Relaxed structures: Im-3m W(110) on R-3m CaCN2(01-12)

8 cells of W(110) on 3 of CaCN2(01-12), with [001] along [20-2-1]; the film is strained by +4.3% and +0.5% in the plane and −1.7% along its normal. The learned potential PET-MAD placed the film on the substrate, for up to three pairs of terminations. DFT then relaxed up to 6 Å on each side of the interface, with the rest of the substrate held and the rest of the film rigid, and the same atoms of each slab alone.

The interface (C21Ca21N42W48), relaxed in r2SCAN+rVV10:
132
Lattice="3.6669 5.3789 0 -7.3338 5.3789 0 0 0 44.8" pbc="T T F"
N -1.832 1.681 6.588
N -5.499 7.06 6.588
N -1.832 7.06 6.588
Ca -3.663 3.148 7.03
Ca 0.003 3.148 7.03
C -5.498 5.9 6.953
C -1.831 5.9 6.953
C 1.836 5.9 6.953
Ca -3.663 8.527 7.03
N -5.497 4.724 7.343
N -1.83 4.724 7.343
N 1.837 4.724 7.343
N -3.667 2.966 9.431
N 0 2.966 9.431
N -3.667 8.344 9.431
Ca -5.499 4.524 9.85
Ca -1.832 4.524 9.85
Ca 1.835 4.524 9.85
C 0 1.831 9.891
C -3.667 7.21 9.891
C 0 7.21 9.891
N 0.001 0.696 10.352
N -3.666 6.075 10.352
N 0.001 6.075 10.352
N -5.5 4.2 12.31
N -1.833 4.2 12.31
N 1.834 4.2 12.31
Ca 0 0.379 12.795
C -1.833 3.069 12.795
C 1.834 3.069 12.795
Ca -3.667 5.758 12.795
Ca 0 5.758 12.795
C -1.833 8.448 12.795
N -1.833 1.938 13.279
N -5.5 7.317 13.279
N -1.833 7.317 13.279
N 0 0.071 15.23
N -3.667 5.449 15.23
N 0 5.449 15.23
Ca -1.833 1.629 15.714
C -3.667 4.319 15.714
C 0 4.319 15.714
Ca -5.5 7.008 15.714
Ca -1.833 7.008 15.714
C -3.667 9.697 15.714
N -3.667 3.188 16.198
N 0 3.188 16.198
N -3.667 8.567 16.198
N -5.5 6.699 18.149
N -1.833 6.699 18.149
N 1.833 6.699 18.149
Ca -3.667 2.879 18.633
Ca 0 2.879 18.633
C -5.5 5.569 18.633
C -1.833 5.569 18.633
C 1.834 5.569 18.633
Ca -3.667 8.258 18.633
N -5.5 4.438 19.117
N -1.833 4.438 19.117
N 1.833 4.438 19.117
N -0.019 2.562 21.075
N -3.671 7.944 21.066
N 0.006 7.97 21.063
Ca -5.5 4.126 21.546
Ca 1.819 4.143 21.516
C -0.003 1.432 21.557
Ca -1.838 4.15 21.564
C -3.681 6.829 21.579
C -0.004 6.846 21.555
N 0.01 0.298 22.034
N -3.687 5.712 22.094
N -0.016 5.722 22.05
N 1.775 3.76 23.874
N -1.855 3.863 23.999
N -1.804 9.04 23.979
C 1.709 2.667 24.409
C -1.758 2.735 24.465
Ca -3.727 5.407 24.526
Ca 0.048 5.418 24.483
Ca -3.685 10.669 24.471
C -1.823 8.052 24.685
N -1.686 1.594 24.931
N -5.671 6.935 24.948
N -1.833 6.977 25.339
W -1.425 1.475 27.185
W -5.916 6.925 27.179
W -0.492 6.876 27.321
W -3.171 6.985 27.323
W -5.048 4.228 27.428
W -2.298 4.192 27.419
W 0.45 4.199 27.422
W -4.134 9.602 27.427
W -3.191 2.846 29.471
W -0.45 2.824 29.464
W -6.898 5.58 29.469
W -4.153 5.574 29.465
W -1.388 5.562 29.473
W 1.358 5.562 29.475
W -5.044 8.221 29.488
W -2.295 8.235 29.49
W -1.382 1.513 31.674
W -5.045 4.212 31.67
W -2.299 4.204 31.668
W 0.448 4.205 31.669
W -5.964 6.897 31.675
W -3.212 6.901 31.683
W -0.466 6.893 31.679
W -4.132 9.587 31.669
W -3.216 2.86 33.866
W -0.466 2.86 33.866
W -6.883 5.55 33.866
W -4.133 5.55 33.866
W -1.383 5.55 33.866
W 1.367 5.55 33.866
W -5.05 8.239 33.866
W -2.3 8.239 33.866
W -1.382 1.516 36.061
W -5.049 4.206 36.061
W -2.298 4.206 36.061
W 0.452 4.206 36.061
W -5.965 6.895 36.061
W -3.215 6.895 36.061
W -0.465 6.895 36.061
W -4.132 9.585 36.061
W -3.215 2.862 38.163
W -0.465 2.862 38.163
W -6.882 5.552 38.163
W -4.131 5.552 38.163
W -1.381 5.552 38.163
W 1.369 5.552 38.163
W -5.048 8.241 38.163
W -2.298 8.241 38.163

The strained slab of Im-3m W(110) alone (W48), relaxed in r2SCAN+rVV10:
48
Lattice="3.6669 5.3789 0 -7.3338 5.3789 0 0 0 24" pbc="T T F"
W -1.401 1.498 6.604
W -5.067 4.188 6.604
W -2.317 4.188 6.604
W 0.433 4.188 6.604
W -5.984 6.877 6.604
W -3.234 6.877 6.604
W -0.484 6.877 6.604
W -4.151 9.567 6.604
W -3.234 2.843 8.708
W -0.483 2.843 8.708
W -6.901 5.532 8.708
W -4.15 5.532 8.708
W -1.4 5.532 8.708
W 1.35 5.533 8.708
W -5.067 8.222 8.708
W -2.317 8.222 8.708
W -1.402 1.497 10.905
W -5.069 4.186 10.905
W -2.319 4.186 10.905
W 0.431 4.186 10.905
W -5.986 6.876 10.905
W -3.235 6.876 10.905
W -0.485 6.876 10.905
W -4.152 9.565 10.905
W -3.236 2.842 13.099
W -0.486 2.842 13.099
W -6.903 5.531 13.099
W -4.153 5.531 13.099
W -1.402 5.531 13.099
W 1.348 5.531 13.099
W -5.069 8.221 13.099
W -2.319 8.221 13.099
W -1.401 1.498 15.294
W -5.068 4.188 15.294
W -2.318 4.188 15.294
W 0.432 4.188 15.294
W -5.985 6.877 15.294
W -3.235 6.877 15.294
W -0.485 6.877 15.294
W -4.151 9.566 15.294
W -3.234 2.844 17.396
W -0.484 2.844 17.396
W -6.901 5.533 17.396
W -4.151 5.533 17.396
W -1.401 5.533 17.396
W 1.349 5.533 17.396
W -5.068 8.223 17.396
W -2.318 8.223 17.396
